Relaxed surfaces of Sc4Sb3Te (Cmmm)

Miller indices refer to the conventional cell with roughly a = 8.3 Å, b = 11.8 Å, c = 4.2 Å. A slab's termination, or an adsorbate's site, needn't be the most stable one. Unless it was free, the lattice is the bulk crystal's, which may come from another functional.

A (010) slab (6 Sb, 8 Sc and 2 Te atoms), relaxed in RPBE with the first 8 atoms held:
16
Lattice="4.2097 0 0 0 8.413 0 0 0 23.8487" pbc="T T F"
Te 2.105 0 10.458
Sc 0 2.165 10.458
Sb 2.105 4.206 10.458
Sc 0 6.248 10.458
Sb 0 2.103 13.428
Sc 2.105 4.206 13.391
Sb 0 6.31 13.428
Sc 2.105 0 13.465
Sb 0 2.096 7.365
Sb 0 6.317 7.365
Sc 2.105 0 7.601
Sc 2.105 4.206 7.619
Sc 0 2.016 16.228
Sc 0 6.397 16.228
Sb 2.105 0 16.611
Te 2.105 4.206 16.577

A (010) slab (6 Sb, 8 Sc and 2 Te atoms), relaxed in RPBE with the first 8 atoms held:
16
Lattice="4.2097 0 0 0 8.413 0 0 0 23.8487" pbc="T T F"
Sb 0 2.096 6.115
Sb 0 6.317 6.115
Sc 2.105 0 6.351
Sc 2.105 4.206 6.369
Te 2.105 0 9.208
Sc 0 2.165 9.208
Sb 2.105 4.206 9.208
Sc 0 6.248 9.208
Sb 0 2.103 12.114
Sb 0 6.31 12.114
Sc 2.105 4.206 12.211
Sc 2.105 0 12.293
Sc 0 2.012 14.926
Sc 0 6.401 14.926
Te 2.105 4.206 15.323
Sb 2.105 0 15.374

A (010) slab (6 Sb, 8 Sc and 2 Te atoms), relaxed in RPBE with the first 8 atoms held:
16
Lattice="4.2097 0 0 0 8.413 0 0 0 23.8487" pbc="T T F"
Sb 2.105 0 5.988
Te 2.105 4.206 6.022
Sc 0 2.016 6.371
Sc 0 6.397 6.371
Sc 2.105 0 9.134
Sb 0 2.103 9.171
Sc 2.105 4.206 9.208
Sb 0 6.31 9.171
Te 2.105 0 12.078
Sb 2.105 4.206 12.095
Sc 0 2.166 12.186
Sc 0 6.247 12.186
Sc 2.105 0 14.947
Sc 2.105 4.206 14.941
Sb 0 2.094 15.234
Sb 0 6.319 15.234

A (010) slab with N added as an adsorbate (1 N, 12 Sb, 16 Sc and 4 Te atoms), relaxed in RPBE with the first 16 atoms held:
33
Lattice="-8.4193 0 0 -4.2097 -8.413 0 0 0 23.8487" pbc="T T F"
Sb -8.419 -6.317 6.115
Sb -4.21 -6.317 6.115
Sb -8.419 -2.096 6.115
Sb -4.21 -2.096 6.115
Sc -6.315 -4.206 6.369
Sc -2.105 -4.206 6.369
Sc -6.315 0 6.351
Sc -2.105 0 6.351
Sc -8.419 -6.248 9.208
Sc -4.21 -6.248 9.208
Sb -6.315 -4.206 9.208
Sb -2.105 -4.206 9.208
Sc -8.419 -2.165 9.208
Sc -4.21 -2.165 9.208
Te -6.315 0 9.208
Te -2.105 0 9.208
Sb -4.226 -6.297 12.086
Sb -8.436 -2.116 12.086
Sb -8.428 -6.322 12.186
Sc -6.33 -4.205 12.202
Sc -2.12 -4.208 12.202
Sb -4.218 -2.091 12.186
Sc -6.339 0 12.267
Sc -2.108 0 12.271
Sc -4.2 -6.135 14.882
Sc -8.41 -2.278 14.882
Sc -8.493 -6.679 15.115
Sc -4.284 -1.734 15.115
Sb -6.69 0 15.258
Te -6.371 -4.262 15.38
Te -2.161 -4.151 15.38
Sb -1.703 0 15.381
N -3.792 0 15.926

A (010) slab with N added as an adsorbate (1 N, 12 Sb, 16 Sc and 4 Te atoms), relaxed in RPBE with the first 16 atoms held:
33
Lattice="-8.4193 0 0 -4.2097 -8.413 0 0 0 23.8487" pbc="T T F"
Sb -8.419 -6.317 6.115
Sb -4.21 -6.317 6.115
Sb -8.419 -2.096 6.115
Sb -4.21 -2.096 6.115
Sc -6.315 -4.206 6.369
Sc -2.105 -4.206 6.369
Sc -6.315 0 6.351
Sc -2.105 0 6.351
Sc -8.419 -6.248 9.208
Sc -4.21 -6.248 9.208
Sb -6.315 -4.206 9.208
Sb -2.105 -4.206 9.208
Sc -8.419 -2.165 9.208
Sc -4.21 -2.165 9.208
Te -6.315 0 9.208
Te -2.105 0 9.208
Sb -8.419 -6.299 12.101
Sb -4.21 -2.114 12.101
Sb -4.21 -6.322 12.156
Sc -6.314 -4.207 12.203
Sc -2.105 -4.207 12.203
Sb -8.419 -2.091 12.156
Sc -6.3 0 12.29
Sc -2.119 0 12.29
Sc -8.419 -6.202 14.906
Sc -4.21 -2.211 14.906
Sc -4.21 -6.599 15.061
Sc -8.419 -1.814 15.061
Te -6.315 -4.207 15.348
Te -2.105 -4.207 15.348
Sb -6.011 0 15.367
Sb -2.408 0 15.367
N 0 0 15.852

A (010) slab (12 Sb, 16 Sc and 4 Te atoms), relaxed in RPBE with the first 16 atoms held:
32
Lattice="-8.4193 0 0 -4.2097 -8.413 0 0 0 23.8487" pbc="T T F"
Sb -8.419 -6.317 6.115
Sb -4.21 -6.317 6.115
Sb -8.419 -2.096 6.115
Sb -4.21 -2.096 6.115
Sc -6.315 -4.206 6.369
Sc -2.105 -4.206 6.369
Sc -6.315 0 6.351
Sc -2.105 0 6.351
Sc -8.419 -6.248 9.208
Sc -4.21 -6.248 9.208
Sb -6.315 -4.206 9.208
Sb -2.105 -4.206 9.208
Sc -8.419 -2.165 9.208
Sc -4.21 -2.165 9.208
Te -6.315 0 9.208
Te -2.105 0 9.208
Sb -8.425 -6.309 12.114
Sb -4.215 -6.31 12.114
Sb -8.425 -2.103 12.114
Sb -4.215 -2.104 12.114
Sc -6.32 -4.206 12.21
Sc -2.111 -4.206 12.21
Sc -6.319 0 12.294
Sc -2.111 0 12.294
Sc -8.427 -6.408 14.927
Sc -4.218 -6.399 14.926
Sc -8.428 -2.014 14.926
Sc -4.218 -2.005 14.927
Te -6.323 -4.206 15.332
Te -2.113 -4.207 15.332
Sb -6.326 0 15.375
Sb -2.11 0 15.375

A (201) slab with N added as an adsorbate (1 N, 9 Sb, 12 Sc and 3 Te atoms), relaxed in RPBE with the first 16 atoms held:
25
Lattice="8.4091 0 0 0.0141 8.4091 0 0 0 20.9381" pbc="T T F"
Te 1.046 1.044 6.125
Sb 5.26 1.045 6.101
Sb 1.054 5.258 6.101
Sb 5.264 5.255 6.071
Sc 3.195 3.19 6.398
Sc 7.325 3.189 6.4
Sc 3.201 7.32 6.4
Sc 7.323 7.311 6.377
Sc 5.228 1.079 9.219
Sb 3.158 3.153 9.219
Sb 7.362 3.153 9.219
Sc 1.087 5.227 9.219
Sc 5.232 5.224 9.182
Sb 3.165 7.357 9.219
Te 7.37 7.357 9.219
Sc 1.083 1.082 9.256
Sc 7.432 3.413 12.033
Sc 7.462 7.096 12.058
Sb 0.676 1.05 12.206
Sc 3.105 2.776 12.165
Sc 3.099 7.719 12.163
Te 5.134 5.268 12.307
Sb 5.682 1.042 12.35
Sb 1.21 5.249 12.37
N 3.61 1.041 12.982

A (201) slab with N added as an adsorbate (1 N, 9 Sb, 12 Sc and 3 Te atoms), relaxed in RPBE with the first 16 atoms held:
25
Lattice="8.4091 0 0 0.0141 8.4091 0 0 0 20.9381" pbc="T T F"
Te 1.046 1.044 6.125
Sb 5.26 1.045 6.101
Sb 1.054 5.258 6.101
Sb 5.264 5.255 6.071
Sc 3.195 3.19 6.398
Sc 7.325 3.189 6.4
Sc 3.201 7.32 6.4
Sc 7.323 7.311 6.377
Sc 5.228 1.079 9.219
Sb 3.158 3.153 9.219
Sb 7.362 3.153 9.219
Sc 1.087 5.227 9.219
Sc 5.232 5.224 9.182
Sb 3.165 7.357 9.219
Te 7.37 7.357 9.219
Sc 1.083 1.082 9.256
Sc 7.385 2.837 12.033
Sc 3.067 3.463 12.144
Sc 3.06 7.06 12.141
Sc 7.412 7.693 12.059
Sb 0.648 5.263 12.209
Sb 5.077 1.046 12.318
Sb 1.187 1.059 12.377
Te 5.736 5.269 12.378
N 3.616 5.263 12.84

A (201) slab (9 Sb, 12 Sc and 3 Te atoms), relaxed in RPBE with the first 16 atoms held:
24
Lattice="8.4091 0 0 0.0141 8.4091 0 0 0 20.9381" pbc="T T F"
Te 1.046 1.044 6.125
Sb 5.26 1.045 6.101
Sb 1.054 5.258 6.101
Sb 5.264 5.255 6.071
Sc 3.195 3.19 6.398
Sc 7.325 3.189 6.4
Sc 3.201 7.32 6.4
Sc 7.323 7.311 6.377
Sc 5.228 1.079 9.219
Sb 3.158 3.153 9.219
Sb 7.362 3.153 9.219
Sc 1.087 5.227 9.219
Sc 5.232 5.224 9.182
Sb 3.165 7.357 9.219
Te 7.37 7.357 9.219
Sc 1.083 1.082 9.256
Sc 3.117 3.115 12.041
Sc 7.396 3.114 12.038
Sc 3.125 7.394 12.039
Sc 7.412 7.405 12.062
Sb 5.257 1.048 12.335
Sb 1.051 5.261 12.334
Te 5.267 5.261 12.303
Sb 1.049 1.05 12.358

A (010) slab with O added as an adsorbate (1 O, 12 Sb, 16 Sc and 4 Te atoms), relaxed in RPBE with the first 16 atoms held:
33
Lattice="-8.4193 0 0 -4.2097 -8.413 0 0 0 23.8487" pbc="T T F"
Sb -8.419 -6.317 6.115
Sb -4.21 -6.317 6.115
Sb -8.419 -2.096 6.115
Sb -4.21 -2.096 6.115
Sc -6.315 -4.206 6.369
Sc -2.105 -4.206 6.369
Sc -6.315 0 6.351
Sc -2.105 0 6.351
Sc -8.419 -6.248 9.208
Sc -4.21 -6.248 9.208
Sb -6.315 -4.206 9.208
Sb -2.105 -4.206 9.208
Sc -8.419 -2.165 9.208
Sc -4.21 -2.165 9.208
Te -6.315 0 9.208
Te -2.105 0 9.208
Sb -4.21 -6.305 12.071
Sb -8.419 -2.108 12.071
Sb -8.419 -6.301 12.224
Sc -6.315 -4.206 12.206
Sc -2.105 -4.206 12.206
Sb -4.21 -2.112 12.224
Sc -6.276 0 12.246
Sc -2.143 0 12.246
Sc -4.21 -6.125 14.864
Sc -8.419 -2.288 14.864
Sb -6.737 0 15.13
Sb -1.682 0 15.13
Sc -8.419 -6.804 15.252
Sc -4.21 -1.609 15.252
Te -6.315 -4.206 15.378
Te -2.105 -4.206 15.378
O -4.21 0 16.342

A (010) slab with O added as an adsorbate (1 O, 12 Sb, 16 Sc and 4 Te atoms), relaxed in RPBE with the first 16 atoms held:
33
Lattice="-8.4193 0 0 -4.2097 -8.413 0 0 0 23.8487" pbc="T T F"
Sb -8.419 -6.317 6.115
Sb -4.21 -6.317 6.115
Sb -8.419 -2.096 6.115
Sb -4.21 -2.096 6.115
Sc -6.315 -4.206 6.369
Sc -2.105 -4.206 6.369
Sc -6.315 0 6.351
Sc -2.105 0 6.351
Sc -8.419 -6.248 9.208
Sc -4.21 -6.248 9.208
Sb -6.315 -4.206 9.208
Sb -2.105 -4.206 9.208
Sc -8.419 -2.165 9.208
Sc -4.21 -2.165 9.208
Te -6.315 0 9.208
Te -2.105 0 9.208
Sb -4.201 -6.296 12.063
Sb -8.411 -2.117 12.063
Sb -8.426 -6.331 12.182
Sc -10.52 -4.201 12.204
Sc -6.311 -4.212 12.204
Sb -4.216 -2.082 12.182
Sc -6.356 0 12.335
Sc -2.085 0 12.253
Sc -4.166 -6.041 14.832
Sc -8.375 -2.372 14.832
Sc -8.19 -6.688 15.037
Sc -3.98 -1.725 15.037
Sb -1.577 0 15.302
Te -10.415 -4.271 15.403
Te -6.205 -4.142 15.403
Sb -6.919 0 15.512
O -4.562 0 15.794

A (010) slab with O added as an adsorbate (1 O, 12 Sb, 16 Sc and 4 Te atoms), relaxed in RPBE with the first 16 atoms held:
33
Lattice="-8.4193 0 0 -4.2097 -8.413 0 0 0 23.8487" pbc="T T F"
Te -6.315 -4.206 6.022
Te -2.105 -4.206 6.022
Sb -6.315 0 5.988
Sb -2.105 0 5.988
Sc -8.419 -6.397 6.371
Sc -4.21 -6.397 6.371
Sc -8.419 -2.016 6.371
Sc -4.21 -2.016 6.371
Sc -6.315 0 9.134
Sc -2.105 0 9.134
Sb -8.419 -6.31 9.171
Sb -4.21 -6.31 9.171
Sc -6.315 -4.206 9.208
Sc -2.105 -4.206 9.208
Sb -8.419 -2.103 9.171
Sb -4.21 -2.103 9.171
Te -10.526 -8.392 12.029
Sb -6.316 -4.237 12.058
Sc -4.242 -2.172 12.138
Sc -4.214 -6.251 12.188
Sc -8.432 -6.244 12.188
Sb -2.101 -4.179 12.168
Sc -8.366 -2.175 12.173
Te -2.101 -0.029 12.153
Sc -10.502 -8.097 14.868
Sc -6.293 -4.519 14.881
Sc -2.26 -3.915 15.062
Sc -2.275 -0.298 15.073
Sb -4.675 -2.097 15.166
Sb -4.292 -6.42 15.29
Sb -8.491 -6.226 15.297
Sb -7.81 -2.095 15.313
O -1.719 -2.098 15.719

A (010) slab with O added as an adsorbate (1 O, 12 Sb, 16 Sc and 4 Te atoms), relaxed in RPBE with the first 16 atoms held:
33
Lattice="-8.4193 0 0 -4.2097 -8.413 0 0 0 23.8487" pbc="T T F"
Sb -8.419 -6.317 6.115
Sb -4.21 -6.317 6.115
Sb -8.419 -2.096 6.115
Sb -4.21 -2.096 6.115
Sc -6.315 -4.206 6.369
Sc -2.105 -4.206 6.369
Sc -6.315 0 6.351
Sc -2.105 0 6.351
Sc -8.419 -6.248 9.208
Sc -4.21 -6.248 9.208
Sb -6.315 -4.206 9.208
Sb -2.105 -4.206 9.208
Sc -8.419 -2.165 9.208
Sc -4.21 -2.165 9.208
Te -6.315 0 9.208
Te -2.105 0 9.208
Sb -8.419 -6.31 12.126
Sb -8.419 -2.106 12.111
Sb -4.21 -2.093 12.11
Sb -4.21 -6.308 12.208
Sc -6.289 -4.228 12.213
Sc -2.13 -4.228 12.213
Sc -10.551 -8.388 12.298
Sc -6.288 -8.388 12.298
Sc -8.419 -6.424 14.976
Sc -4.21 -2.067 14.96
Sc -8.419 -1.984 14.956
Te -10.442 -4.15 15.241
Te -6.396 -4.15 15.241
Sb -6.256 -0.048 15.304
Sb -2.164 -0.048 15.304
Sc -4.21 -6.308 15.907
O -4.21 -6.131 17.597
